Relaxed structures from a DFT study of these cases:
- bis(ethylcyclopentadienyl)ruthenium adsorbed on a full inhibitor layer of 1,2,4-triazole (bound by triazole + NH2* → C2H2N3* + NH3; 3.4 per nm²) on amorphous Si3N4 with 4.3 NH2 and 4.3 NH per nm²
- the reaction N-H* + Ru(EtCp)2 → N-Ru(EtCp)* + EtCpH (Ru(EtCp)2 = bis(ethylcyclopentadienyl)ruthenium) at a full inhibitor layer of 1,2,4-triazole (bound by triazole + NH2* → C2H2N3* + NH3; 3.4 per nm²) on amorphous Si3N4 with 4.3 NH2 and 4.3 NH per nm²
- the reaction [C2H2N3]* + Ru(EtCp)2 → EtCp* + [C2H2N3]Ru(EtCp) (Ru(EtCp)2 = bis(ethylcyclopentadienyl)ruthenium) at a full inhibitor layer of 1,2,4-triazole (bound by triazole + NH2* → C2H2N3* + NH3; 3.4 per nm²) on amorphous Si3N4 with 4.3 NH2 and 4.3 NH per nm²
- bis(ethylcyclopentadienyl)ruthenium adsorbed on a full inhibitor layer of 1,2,4-triazole (bound by triazole + NH2* → C2H2N3* + NH3; 3.4 per nm²), less one molecule per cell, on amorphous Si3N4 with 4.3 NH2 and 4.3 NH per nm²
- the reaction N-H* + Ru(EtCp)2 → N-Ru(EtCp)* + EtCpH (Ru(EtCp)2 = bis(ethylcyclopentadienyl)ruthenium) at a full inhibitor layer of 1,2,4-triazole (bound by triazole + NH2* → C2H2N3* + NH3; 3.4 per nm²), less one molecule per cell, on amorphous Si3N4 with 4.3 NH2 and 4.3 NH per nm²
- the reaction [C2H2N3]* + Ru(EtCp)2 → EtCp* + [C2H2N3]Ru(EtCp) (Ru(EtCp)2 = bis(ethylcyclopentadienyl)ruthenium) at a full inhibitor layer of 1,2,4-triazole (bound by triazole + NH2* → C2H2N3* + NH3; 3.4 per nm²), less one molecule per cell, on amorphous Si3N4 with 4.3 NH2 and 4.3 NH per nm²

They can include metastable forms and reference structures, such as a clean host or a free molecule. Learned potentials proposed many of the starting structures, and made any amorphous part.

A slab (C22H46N54RuSi31), relaxed in r2SCAN+rVV10 with the first 39 atoms held:
154
Lattice="10.7284 0 0 0.5929 10.8538 0 0 0 30" pbc="T T F"
H 2.188 4.547 6
H 5.754 2.33 6.18
H 10.494 4.261 6.169
H 3.997 7.335 6.398
H 6.981 8.052 6.418
H 3.483 2.948 6.589
H 6.258 10.457 6.727
H 5.228 4.859 6.786
Si 1.007 4.577 6.898
H 1.956 8.568 7.009
H 10.335 1.802 7.178
N 3.734 6.919 7.282
Si 5.192 1.868 7.478
N 3.711 2.662 7.536
N 8.811 6.255 7.483
H 2.967 10.382 7.474
N 5.474 0.144 7.553
H 8.732 0.884 7.606
H 11.187 8.916 7.608
N 0.959 6.191 7.706
Si 7.428 7.49 7.714
N 8.138 0.096 7.828
Si 4.791 5.75 7.882
Si 2.231 7.385 7.867
N 10.335 8.554 8.019
N 1.193 3.546 8.275
Si 10.277 6.88 8.401
N 3.258 10.443 8.433
Si 10.619 2.415 8.501
N 6.178 6.616 8.522
Si 6.697 0.455 8.707
N 6.376 2.136 8.839
Si 2.889 3.427 8.774
Si 9.291 9.658 8.783
Si 8.696 4.95 8.914
N 7.897 8.588 8.904
N 9.094 3.269 8.985
N 3.942 4.813 9.137
N 2.371 7.853 9.543
Si 2.263 0.798 9.612
N 0.546 1.151 9.569
Si 3.48 9.261 9.633
Si 7.486 3.029 9.847
N 9.802 5.959 9.785
N 7.274 4.74 9.893
N 3.081 2.267 9.996
N 4.977 8.638 10.021
Si 6.635 8.923 10.032
Si 6.425 6.201 10.218
N 7.107 10.533 10.335
N 9.651 10.55 10.3
Si 3.945 5.084 10.829
N 3.421 10.562 10.799
Si 10.527 0.28 10.904
Si 1.97 7.073 11.108
N 7.034 7.598 11.088
N 5.014 6.289 11.247
N 2.321 5.343 11.292
N 7.741 2.447 11.478
Si 10.028 5.762 11.451
Si 8.438 10.343 11.491
Si 3.662 2.457 11.615
N 4.66 3.792 11.64
Si 4.704 7.947 11.633
N 0.972 9.694 11.609
N 11.113 7.06 11.743
N 10.518 4.127 11.837
N 3.037 7.999 12.145
N 4.739 1.256 12.182
Si 4.368 10.702 12.246
N 10.466 1.373 12.285
Si 9.4 2.794 12.33
Si 1.438 4.244 12.325
N 8.983 8.865 12.308
Si 10.654 8.58 12.426
Si 6.439 1.688 12.516
N 8.694 6.021 12.487
Si 7.963 7.528 12.489
N 2.216 2.712 12.568
H 4.948 4.059 12.594
N 5.269 9.282 12.605
N 7.379 0.337 12.908
Si 2.14 9.368 12.855
Si 1.282 1.396 13.2
H 8.614 5.339 13.24
N 2.941 10.845 13.297
H 5.569 9.209 13.572
H 7.763 10.533 13.662
N 8.947 3.361 13.864
N 1.467 5.047 13.93
N 0.861 8.813 13.872
N 6.187 2.464 14.123
N 7.194 7.635 14.081
H 3.505 5.644 14.156
N 5.518 3.636 14.336
H 9.677 3.871 14.368
H 8.363 2.842 14.497
H 6.596 5.624 14.48
C 2.515 5.586 14.584
H 0.949 8.165 14.643
N 0.373 5.139 14.744
N 0.776 1.727 14.845
C 6.663 6.644 14.832
N 7.135 8.798 14.818
H 9.634 0.711 15.026
C 6.328 1.856 15.33
H 6.818 0.902 15.456
C 10.406 1.291 15.511
C 5.318 3.654 15.646
N 1.592 2.381 15.737
C 0.846 5.725 15.828
N 2.166 6.028 15.778
C 6.565 8.408 15.945
N 6.256 7.087 16.004
H 4.821 4.479 16.136
H 2.707 10.372 16.115
N 5.807 2.578 16.3
H 10.944 5.938 16.678
H 6.357 9.099 16.748
N 10.442 1.654 16.77
C 0.905 2.31 16.858
H 9.689 8.118 16.916
H 11.198 9.06 16.855
C 3.384 10.094 16.91
H 3.154 7.861 17.045
C 3.614 8.77 17.404
C 10.3 8.856 17.443
H 3.672 1.21 17.507
H 9.725 9.784 17.49
C 3.614 0.143 17.655
H 1.277 2.737 17.777
C 4.579 8.866 18.457
C 4.957 10.242 18.615
H 10.374 0.475 18.786
H 0.472 7.407 18.771
C 10.679 8.367 18.837
H 4.974 8.039 19.031
Ru 2.821 9.978 19.019
H 5.206 2.032 19.146
H 6.984 10.704 19.052
H 9.765 8.182 19.417
C 0.823 10.749 19.484
C 6.005 10.766 19.548
C 0.821 9.322 19.596
C 5.177 1.349 19.996
C 1.169 0.42 20.423
H 6.063 10.101 20.415
H 4.202 1.44 20.479
H 1.397 1.464 20.577
C 1.764 8.974 20.617
H 5.946 1.664 20.702
H 2.001 7.969 20.934
C 2.345 10.177 21.128
H 3.094 10.243 21.902

A slab (C22H46N54RuSi31), relaxed in r2SCAN+rVV10 with the first 39 atoms held:
154
Lattice="10.7284 0 0 0.5929 10.8538 0 0 0 30" pbc="T T F"
H 2.188 4.547 6
H 5.754 2.33 6.18
H 10.494 4.261 6.169
H 3.997 7.335 6.398
H 6.981 8.052 6.418
H 3.483 2.948 6.589
H 6.258 10.457 6.727
H 5.228 4.859 6.786
Si 1.007 4.577 6.898
H 1.956 8.568 7.009
H 10.335 1.802 7.178
N 3.734 6.919 7.282
Si 5.192 1.868 7.478
N 3.711 2.662 7.536
N 8.811 6.255 7.483
H 2.967 10.382 7.474
N 5.474 0.144 7.553
H 8.732 0.884 7.606
H 11.187 8.916 7.608
N 0.959 6.191 7.706
Si 7.428 7.49 7.714
N 8.138 0.096 7.828
Si 4.791 5.75 7.882
Si 2.231 7.385 7.867
N 10.335 8.554 8.019
N 1.193 3.546 8.275
Si 10.277 6.88 8.401
N 3.258 10.443 8.433
Si 10.619 2.415 8.501
N 6.178 6.616 8.522
Si 6.697 0.455 8.707
N 6.376 2.136 8.839
Si 2.889 3.427 8.774
Si 9.291 9.658 8.783
Si 8.696 4.95 8.914
N 7.897 8.588 8.904
N 9.094 3.269 8.985
N 3.942 4.813 9.137
N 2.371 7.853 9.543
Si 2.263 0.798 9.612
N 0.546 1.153 9.572
Si 3.479 9.261 9.633
Si 7.486 3.029 9.846
N 9.802 5.959 9.786
N 7.274 4.74 9.893
N 3.083 2.266 9.994
N 4.978 8.638 10.019
Si 6.635 8.923 10.032
Si 6.426 6.201 10.218
N 7.108 10.533 10.335
N 9.652 10.551 10.301
Si 3.945 5.083 10.829
N 3.42 10.562 10.799
Si 10.527 0.281 10.907
Si 1.97 7.073 11.108
N 7.035 7.598 11.087
N 5.015 6.289 11.246
N 2.321 5.343 11.293
N 7.74 2.446 11.478
Si 10.028 5.761 11.452
Si 8.439 10.344 11.492
Si 3.664 2.456 11.612
N 4.661 3.792 11.639
Si 4.703 7.946 11.631
N 0.973 9.694 11.61
N 11.112 7.06 11.742
N 10.517 4.125 11.838
N 3.037 7.998 12.145
N 4.74 1.254 12.178
Si 4.368 10.701 12.245
N 10.466 1.372 12.292
Si 9.398 2.793 12.331
Si 1.438 4.241 12.324
N 8.983 8.867 12.309
Si 10.654 8.58 12.426
Si 6.438 1.686 12.515
N 8.694 6.023 12.488
Si 7.962 7.53 12.489
N 2.217 2.709 12.561
H 4.949 4.059 12.593
N 5.271 9.282 12.6
N 7.379 0.337 12.908
Si 2.14 9.367 12.857
Si 1.285 1.396 13.201
H 8.608 5.337 13.237
N 2.943 10.843 13.3
H 5.565 9.206 13.57
H 7.764 10.534 13.662
N 8.94 3.361 13.863
N 1.466 5.037 13.932
N 0.861 8.81 13.872
N 6.179 2.464 14.12
N 7.186 7.64 14.08
H 3.5 5.648 14.164
N 5.531 3.647 14.333
H 9.671 3.864 14.373
H 8.339 2.853 14.489
H 6.569 5.629 14.45
C 2.511 5.578 14.592
H 0.946 8.162 14.644
N 0.373 5.112 14.75
C 6.631 6.647 14.809
N 7.111 8.8 14.82
N 0.811 1.743 14.854
H 9.636 0.806 15.103
C 6.293 1.845 15.325
H 6.759 0.879 15.451
C 10.449 1.352 15.558
C 5.317 3.662 15.64
N 1.686 2.359 15.718
C 0.842 5.69 15.839
N 2.159 6.004 15.791
C 6.508 8.406 15.931
N 6.194 7.085 15.971
H 4.836 4.496 16.131
H 3.005 10.598 16.243
N 5.776 2.573 16.293
H 10.939 5.89 16.692
H 9.71 8.246 16.735
H 6.281 9.094 16.734
N 10.545 1.711 16.816
H 0.548 9.089 16.787
C 1.039 2.312 16.863
H 3.041 7.949 16.868
C 3.555 10.135 17.05
C 10.332 8.935 17.313
H 9.817 9.898 17.344
C 3.569 8.743 17.378
H 1.463 2.713 17.771
H 4.057 1.014 17.961
C 4.422 10.812 17.963
H 5.605 6.778 18.531
C 4.442 8.546 18.499
H 11.044 7.41 18.67
C 10.588 8.405 18.719
H 10.436 0.495 18.787
C 4.971 9.834 18.852
H 3.932 6.553 18.973
C 4.786 7.223 19.108
Ru 2.806 9.846 19.091
H 9.63 8.277 19.239
C 0.746 9.287 19.543
C 0.83 10.715 19.482
H 5.66 10.036 19.657
C 1.151 0.302 20.485
C 5.173 7.294 20.579
C 1.609 8.856 20.603
H 1.419 1.326 20.695
H 6.075 7.891 20.725
H 1.756 7.831 20.912
H 5.372 6.297 20.976
H 4.375 7.748 21.17
C 2.227 10.007 21.181
H 2.925 10.008 22.003

A slab (C22H46N54RuSi31), relaxed in r2SCAN+rVV10 with the first 39 atoms held:
154
Lattice="10.7284 0 0 0.5929 10.8538 0 0 0 30" pbc="T T F"
H 2.188 4.547 6
H 5.754 2.33 6.18
H 10.494 4.261 6.169
H 3.997 7.335 6.398
H 6.981 8.052 6.417
H 3.483 2.948 6.589
H 6.258 10.457 6.727
H 5.228 4.859 6.786
Si 1.007 4.577 6.898
H 1.956 8.568 7.009
H 10.335 1.802 7.178
N 3.734 6.919 7.282
Si 5.192 1.868 7.478
N 3.711 2.662 7.536
N 8.811 6.255 7.483
H 2.967 10.382 7.474
N 5.474 0.144 7.553
H 8.732 0.884 7.606
H 11.187 8.916 7.608
N 0.959 6.191 7.706
Si 7.428 7.49 7.714
N 8.138 0.096 7.828
Si 4.791 5.75 7.882
Si 2.231 7.385 7.867
N 10.335 8.554 8.019
N 1.193 3.546 8.275
Si 10.277 6.88 8.401
N 3.258 10.443 8.433
Si 10.619 2.415 8.501
N 6.178 6.616 8.522
Si 6.697 0.455 8.707
N 6.376 2.136 8.839
Si 2.889 3.427 8.774
Si 9.291 9.658 8.783
Si 8.696 4.95 8.914
N 7.897 8.588 8.904
N 9.094 3.269 8.985
N 3.942 4.813 9.137
N 2.371 7.853 9.543
Si 2.256 0.794 9.61
N 0.536 1.149 9.584
Si 3.483 9.259 9.63
Si 7.486 3.032 9.83
N 9.812 5.96 9.786
N 7.278 4.744 9.897
N 3.088 2.258 9.977
N 4.984 8.634 10.005
Si 6.638 8.925 10.038
Si 6.428 6.206 10.219
N 7.117 10.53 10.344
N 9.654 10.515 10.32
Si 3.937 5.101 10.829
N 3.418 10.558 10.792
Si 10.537 0.243 10.922
Si 1.95 7.117 11.121
N 7.05 7.601 11.101
N 5.017 6.298 11.243
N 2.316 5.372 11.323
N 7.738 2.431 11.447
Si 10.041 5.769 11.452
Si 8.446 10.305 11.513
Si 3.67 2.461 11.586
N 4.66 3.801 11.62
Si 4.705 7.957 11.626
N 0.979 9.662 11.617
N 10.5 4.102 11.807
N 11.104 7.073 11.793
N 4.742 1.255 12.142
N 3.048 8.023 12.146
Si 4.37 10.705 12.229
N 10.475 1.354 12.315
Si 9.388 2.76 12.293
Si 1.427 4.223 12.286
N 8.98 8.852 12.412
Si 6.428 1.688 12.471
N 2.213 2.713 12.505
N 8.718 6.003 12.502
Si 7.961 7.497 12.517
H 4.958 4.079 12.568
Si 10.686 8.595 12.58
N 5.283 9.295 12.582
N 7.373 0.349 12.897
Si 2.131 9.395 12.9
H 8.514 5.214 13.114
Si 1.303 1.413 13.195
N 2.368 0.022 13.29
H 5.724 9.235 13.504
H 7.811 10.594 13.691
N 8.852 3.274 13.822
N 1.304 4.981 13.934
H 2.617 6.664 13.892
N 0.936 8.864 13.979
N 6.124 2.485 14.074
N 7.162 7.444 14.133
N 5.609 3.733 14.264
H 8.226 2.701 14.362
H 9.618 3.652 14.388
C 1.822 6.126 14.381
H 7.401 5.396 14.719
N 0.283 4.631 14.766
N 6.775 8.56 14.833
N 1.071 1.926 14.883
C 7.141 6.403 15.001
H 4.074 8.948 14.988
H 9.929 10.56 15.18
C 6.09 1.847 15.27
H 9.631 7.82 15.348
H 6.431 0.831 15.409
N 2.21 2.45 15.454
N 1.151 6.543 15.45
C 5.315 3.758 15.554
H 8.356 9.936 15.617
H 9.865 1.479 15.653
C 10.956 5.58 15.663
C 0.126 1.849 15.844
C 3.524 8.991 15.915
C 9.401 9.977 15.942
H 2.207 0.249 15.979
H 4.903 4.638 16.023
C 9.957 8.582 16.046
C 6.55 8.105 16.051
Ru 1.401 8.466 16.105
N 5.602 2.62 16.221
N 6.754 6.777 16.205
C 2.818 10.134 16.435
H 10.236 5.586 16.467
C 1.848 2.654 16.702
H 3.807 6.945 16.728
H 6.231 8.758 16.849
C 3.41 7.942 16.854
N 0.568 2.301 16.999
C 9.489 10.488 17.345
H 2.54 3.056 17.428
C 10.287 8.322 17.391
H 8.622 0.637 17.65
C 2.258 9.756 17.672
H 10.291 7.341 17.855
C 2.611 8.378 17.952
H 1.76 5.749 18.208
C 9.959 9.539 18.175
H 1.668 10.405 18.299
H 3.451 5.773 18.717
C 2.44 6.079 18.996
C 2.348 7.588 19.196
H 1.362 7.842 19.588
C 10.076 9.662 19.66
H 2.181 5.55 19.914
H 3.066 7.898 19.965
H 11.124 9.605 19.97
H 9.725 10.655 19.954
H 8.224 8.638 20.143
H 9.635 7.585 20.166
C 9.281 8.589 20.408
H 9.37 8.722 21.488

A slab (C15H36N54RuSi31), relaxed in r2SCAN+rVV10 with the first 39 atoms held:
137
Lattice="10.7284 0 0 0.5929 10.8538 0 0 0 30" pbc="T T F"
H 2.188 4.547 6
H 5.754 2.33 6.18
H 10.494 4.261 6.169
H 3.997 7.335 6.398
H 6.981 8.052 6.417
H 3.483 2.948 6.589
H 6.258 10.457 6.727
H 5.228 4.859 6.786
Si 1.007 4.577 6.898
H 1.956 8.568 7.009
H 10.335 1.802 7.178
N 3.734 6.919 7.282
Si 5.192 1.868 7.478
N 3.711 2.662 7.536
N 8.811 6.255 7.483
H 2.967 10.382 7.474
N 5.474 0.144 7.553
H 8.732 0.884 7.606
H 11.187 8.916 7.608
N 0.959 6.191 7.706
Si 7.428 7.49 7.714
N 8.138 0.096 7.828
Si 4.791 5.75 7.882
Si 2.231 7.385 7.867
N 10.335 8.554 8.019
N 1.193 3.546 8.275
Si 10.277 6.88 8.401
N 3.258 10.443 8.433
Si 10.619 2.415 8.501
N 6.178 6.616 8.522
Si 6.697 0.455 8.707
N 6.376 2.136 8.839
Si 2.889 3.427 8.774
Si 9.291 9.658 8.783
Si 8.696 4.95 8.914
N 7.897 8.588 8.904
N 9.094 3.269 8.985
N 3.942 4.813 9.137
N 2.371 7.853 9.543
Si 2.259 0.797 9.608
N 0.543 1.141 9.564
Si 3.479 9.261 9.635
Si 7.484 3.031 9.833
N 9.805 5.968 9.789
N 7.275 4.742 9.894
N 3.075 2.267 9.993
N 4.981 8.642 10.023
Si 6.639 8.928 10.036
Si 6.43 6.207 10.221
N 7.12 10.533 10.344
N 9.661 10.519 10.304
Si 3.938 5.098 10.827
N 3.421 10.565 10.795
Si 10.545 0.235 10.9
Si 1.951 7.108 11.125
N 7.049 7.605 11.094
N 5.017 6.298 11.249
N 2.314 5.36 11.303
N 7.734 2.426 11.448
Si 10.025 5.77 11.456
Si 8.459 10.318 11.503
Si 3.665 2.462 11.602
N 4.656 3.801 11.628
Si 4.694 7.955 11.636
N 0.991 9.662 11.617
N 10.491 4.105 11.798
N 11.108 7.06 11.803
N 4.742 1.258 12.159
N 3.04 8.015 12.156
Si 4.364 10.71 12.238
N 10.47 1.356 12.263
Si 9.384 2.76 12.289
Si 1.413 4.223 12.272
N 9.005 8.861 12.371
Si 6.438 1.678 12.486
N 8.681 6.006 12.486
Si 7.975 7.526 12.497
N 2.215 2.721 12.555
H 4.938 4.067 12.584
Si 10.696 8.589 12.565
N 5.278 9.293 12.603
N 7.387 0.34 12.903
Si 2.131 9.393 12.925
Si 1.275 1.408 13.177
H 8.559 5.289 13.198
N 2.361 0.034 13.296
H 5.603 9.209 13.559
H 7.799 10.552 13.672
N 8.874 3.276 13.822
N 1.304 5.026 13.885
H 3.097 6.178 14.022
N 0.909 8.869 13.993
N 6.148 2.456 14.1
N 7.202 7.603 14.114
N 5.488 3.631 14.312
H 8.313 2.692 14.417
H 9.594 3.768 14.352
C 2.125 5.934 14.415
H 6.692 5.569 14.532
N 10.872 5.035 14.59
N 0.732 1.802 14.814
C 6.797 6.581 14.899
N 7.225 8.743 14.885
H 9.746 0.553 15.042
C 6.206 1.807 15.291
H 6.681 0.846 15.416
N 1.521 6.555 15.419
C 10.419 1.268 15.495
C 11.037 5.957 15.501
C 5.204 3.606 15.605
H 4.575 9.552 15.59
N 1.431 2.619 15.668
Ru 1.933 8.526 15.848
H 4.687 4.422 16.088
N 6.551 6.984 16.132
C 6.831 8.309 16.069
H 2.133 0.522 16.167
H 10.282 6.215 16.227
N 5.631 2.503 16.253
C 3.778 9.422 16.306
C 2.771 10.391 16.588
N 10.377 1.715 16.732
C 0.733 2.537 16.782
H 6.738 8.976 16.914
H 4.207 7.394 17.169
C 3.59 8.28 17.161
C 1.896 9.796 17.539
H 1.02 3.084 17.668
H 2.128 5.725 17.887
C 2.41 8.503 17.929
H 0.984 10.242 17.911
H 0.709 7.621 18.831
C 2.299 6.154 18.876
C 1.799 7.592 18.944
H 3.369 6.098 19.082
H 1.789 5.532 19.613
H 2.002 8.001 19.942

A slab (C20H46N52RuSi31), relaxed in r2SCAN+rVV10 with the first 39 atoms held:
150
Lattice="10.7284 0 0 0.5929 10.8538 0 0 0 30" pbc="T T F"
H 2.188 4.547 6
H 5.754 2.33 6.18
H 10.494 4.261 6.169
H 3.997 7.335 6.398
H 6.981 8.052 6.417
H 3.483 2.948 6.589
H 6.258 10.457 6.727
H 5.228 4.859 6.786
Si 1.007 4.577 6.898
H 1.956 8.568 7.009
H 10.335 1.802 7.178
N 3.734 6.919 7.282
Si 5.192 1.868 7.478
N 3.711 2.662 7.536
N 8.811 6.255 7.483
H 2.967 10.382 7.474
N 5.474 0.144 7.553
H 8.732 0.884 7.606
H 11.187 8.916 7.608
N 0.959 6.191 7.706
Si 7.428 7.49 7.714
N 8.138 0.096 7.828
Si 4.791 5.75 7.882
Si 2.231 7.385 7.867
N 10.335 8.554 8.019
N 1.193 3.546 8.275
Si 10.277 6.88 8.401
N 3.258 10.443 8.433
Si 10.619 2.415 8.501
N 6.178 6.616 8.522
Si 6.697 0.455 8.707
N 6.376 2.136 8.839
Si 2.889 3.427 8.774
Si 9.291 9.658 8.783
Si 8.696 4.95 8.914
N 7.897 8.588 8.904
N 9.094 3.269 8.985
N 3.942 4.813 9.137
N 2.371 7.853 9.543
Si 2.262 0.798 9.614
N 0.54 1.134 9.552
Si 3.488 9.261 9.631
Si 7.501 3.023 9.845
N 9.801 5.957 9.785
N 7.272 4.735 9.888
N 3.057 2.274 10.016
N 4.983 8.632 10.021
Si 6.642 8.919 10.037
Si 6.425 6.194 10.211
N 7.098 10.533 10.342
N 9.639 10.53 10.316
Si 3.931 5.1 10.827
N 3.433 10.564 10.798
Si 10.528 0.26 10.887
Si 1.958 7.081 11.108
N 7.064 7.578 11.065
N 5.017 6.292 11.245
N 2.308 5.351 11.301
Si 10.027 5.753 11.444
N 7.797 2.445 11.46
Si 8.415 10.368 11.518
Si 3.654 2.459 11.638
N 4.629 3.8 11.611
Si 4.696 7.947 11.634
N 0.971 9.676 11.597
N 11.098 7.063 11.743
N 10.516 4.124 11.846
N 3.034 7.995 12.148
N 4.738 1.277 12.244
Si 4.386 10.709 12.246
N 10.502 1.351 12.259
Si 9.428 2.758 12.31
Si 1.432 4.258 12.35
Si 10.638 8.584 12.428
N 8.957 8.883 12.365
H 5.123 3.987 12.485
N 8.687 6 12.487
Si 7.959 7.517 12.48
Si 6.454 1.787 12.572
N 2.216 2.731 12.624
N 5.281 9.28 12.594
Si 2.139 9.366 12.843
N 7.372 0.389 12.924
Si 1.286 1.385 13.205
N 2.944 10.837 13.292
H 8.848 5.547 13.382
H 5.586 9.212 13.562
H 7.775 10.632 13.715
N 6.216 2.956 13.803
N 9.043 3.136 13.935
N 1.391 5.094 13.946
N 0.859 8.818 13.867
H 6.224 5.514 14
N 7.07 7.48 14.016
H 7.085 3.369 14.136
H 9.691 3.779 14.391
H 3.432 5.583 14.374
C 6.294 6.477 14.489
H 8.834 2.364 14.553
H 5.592 2.738 14.574
N 10.953 5.304 14.63
H 0.968 8.162 14.629
C 2.397 5.608 14.684
H 4.458 1.039 14.914
N 0.749 1.614 14.879
N 6.953 8.547 14.868
H 10.06 0.03 15.121
C 10.584 0.863 15.569
N 5.679 6.83 15.599
N 1.267 2.555 15.725
C 0.62 5.924 15.726
N 1.954 6.146 15.806
C 6.115 8.103 15.791
C 4.692 0.675 15.903
H 6.938 0.788 16.039
C 5.99 0.542 16.495
H 7.757 3.116 16.486
H 5.274 4.6 16.549
H 10.646 6.231 16.488
H 7.637 4.877 16.609
H 5.808 8.722 16.618
H 2.658 0.183 16.695
C 3.728 0.211 16.846
N 10.483 1.274 16.817
C 0.638 2.307 16.857
C 8.011 3.978 17.106
H 9.099 4.045 17.158
H 2.794 3.998 17.289
C 5.008 4.075 17.452
Ru 4.809 1.907 17.711
H 0.824 2.889 17.747
C 6.409 10.845 17.803
C 3.678 3.776 17.863
C 5.005 10.642 18.03
H 3.726 8.193 18.165
C 5.913 3.636 18.47
C 7.399 3.816 18.49
H 7.201 10.619 18.502
H 7.855 2.961 18.998
H 5.286 8.027 18.969
C 3.743 3.151 19.144
H 7.636 4.699 19.098
C 4.291 8.469 19.058
C 4.374 9.99 19.218
H 3.37 10.401 19.356
C 5.12 3.063 19.517
H 2.905 2.797 19.727
H 3.801 8.011 19.919
H 4.943 10.24 20.118
H 5.505 2.636 20.431

A slab (C20H46N52RuSi31), relaxed in r2SCAN+rVV10 with the first 39 atoms held:
150
Lattice="10.7284 0 0 0.5929 10.8538 0 0 0 30" pbc="T T F"
H 2.188 4.547 6
H 5.754 2.33 6.18
H 10.494 4.261 6.169
H 3.997 7.335 6.398
H 6.981 8.052 6.417
H 3.483 2.948 6.589
H 6.258 10.457 6.727
H 5.228 4.859 6.786
Si 1.007 4.577 6.898
H 1.956 8.568 7.009
H 10.335 1.802 7.178
N 3.734 6.919 7.282
Si 5.192 1.868 7.478
N 3.711 2.662 7.536
N 8.811 6.255 7.483
H 2.967 10.382 7.474
N 5.474 0.144 7.553
H 8.732 0.884 7.606
H 11.187 8.916 7.608
N 0.959 6.191 7.706
Si 7.428 7.49 7.714
N 8.138 0.096 7.828
Si 4.791 5.75 7.882
Si 2.231 7.385 7.867
N 10.335 8.554 8.019
N 1.193 3.546 8.275
Si 10.277 6.88 8.401
N 3.258 10.443 8.433
Si 10.619 2.415 8.501
N 6.178 6.616 8.522
Si 6.697 0.455 8.707
N 6.376 2.136 8.839
Si 2.889 3.427 8.774
Si 9.291 9.658 8.783
Si 8.696 4.95 8.914
N 7.897 8.588 8.904
N 9.094 3.269 8.985
N 3.942 4.813 9.137
N 2.371 7.853 9.543
Si 2.261 0.798 9.613
N 0.539 1.138 9.561
Si 3.487 9.262 9.631
Si 7.502 3.022 9.844
N 9.801 5.957 9.788
N 7.272 4.734 9.889
N 3.067 2.268 10.006
N 4.981 8.631 10.018
Si 6.64 8.917 10.035
Si 6.425 6.193 10.211
N 7.097 10.531 10.339
N 9.641 10.53 10.318
Si 3.93 5.102 10.826
N 3.429 10.564 10.799
Si 10.528 0.26 10.897
Si 1.953 7.085 11.111
N 7.065 7.577 11.065
N 5.016 6.295 11.246
N 2.307 5.355 11.301
N 7.801 2.44 11.457
Si 10.024 5.754 11.45
Si 8.414 10.366 11.514
Si 3.662 2.459 11.626
N 4.635 3.801 11.6
Si 4.69 7.949 11.631
N 0.969 9.674 11.603
N 11.094 7.065 11.753
N 10.512 4.122 11.853
N 4.74 1.276 12.24
N 3.03 7.998 12.151
Si 4.385 10.711 12.244
N 10.503 1.348 12.279
Si 9.426 2.755 12.316
Si 1.434 4.255 12.344
Si 10.633 8.587 12.44
N 8.95 8.881 12.371
H 5.127 3.986 12.476
N 8.685 6.001 12.497
Si 7.95 7.514 12.486
Si 6.452 1.786 12.563
N 2.219 2.728 12.592
N 5.282 9.282 12.585
N 7.367 0.387 12.918
Si 2.136 9.369 12.851
Si 1.301 1.391 13.201
N 2.951 10.836 13.296
H 8.809 5.513 13.378
H 5.596 9.214 13.549
H 7.732 10.608 13.681
N 6.215 2.968 13.781
N 9.027 3.137 13.938
N 1.396 5.08 13.945
N 0.853 8.832 13.879
N 7.05 7.487 14.022
H 7.083 3.374 14.123
H 6.212 5.517 14.068
H 3.397 5.761 14.286
H 9.707 3.751 14.392
C 6.282 6.494 14.529
H 8.77 2.378 14.555
H 5.595 2.748 14.551
C 2.378 5.695 14.638
N 10.973 5.19 14.675
H 0.957 8.191 14.655
N 6.927 8.577 14.842
N 0.876 1.702 14.89
H 9.992 0.361 15.299
H 4.868 1.135 15.548
H 7.489 0.357 15.568
N 5.671 6.876 15.634
C 10.703 1.079 15.684
N 1.673 2.492 15.679
C 0.621 5.86 15.749
N 1.93 6.207 15.77
C 6.1 8.156 15.786
C 6.802 0.333 16.399
C 5.436 0.764 16.39
H 10.651 6.107 16.535
H 9.244 8.694 16.461
H 8.684 3.603 16.646
H 5.802 8.798 16.601
H 6.166 4.617 16.666
N 0.118 1.442 16.941
C 1.167 2.306 16.881
H 3.672 3.764 17.415
C 7.984 3.569 17.467
C 6.655 4.094 17.473
H 4.116 5.466 17.497
C 9.222 8.665 17.553
C 4.899 0.544 17.694
H 1.565 2.816 17.745
C 7.708 10.679 17.702
Ru 6.587 1.934 17.836
H 8.426 7.977 17.849
H 9.831 10.715 17.835
H 10.174 8.258 17.904
H 3.887 0.757 18.003
C 3.769 4.619 18.09
C 9.004 10.066 18.131
H 2.779 4.879 18.468
C 6.523 10.818 18.497
C 8.24 3 18.751
C 6.077 3.856 18.761
H 9.153 2.506 19.046
C 4.728 4.303 19.229
H 9.024 10.023 19.224
C 7.066 3.178 19.546
H 6.434 10.529 19.534
H 4.31 3.533 19.884
H 4.853 5.197 19.854
H 6.939 2.86 20.57
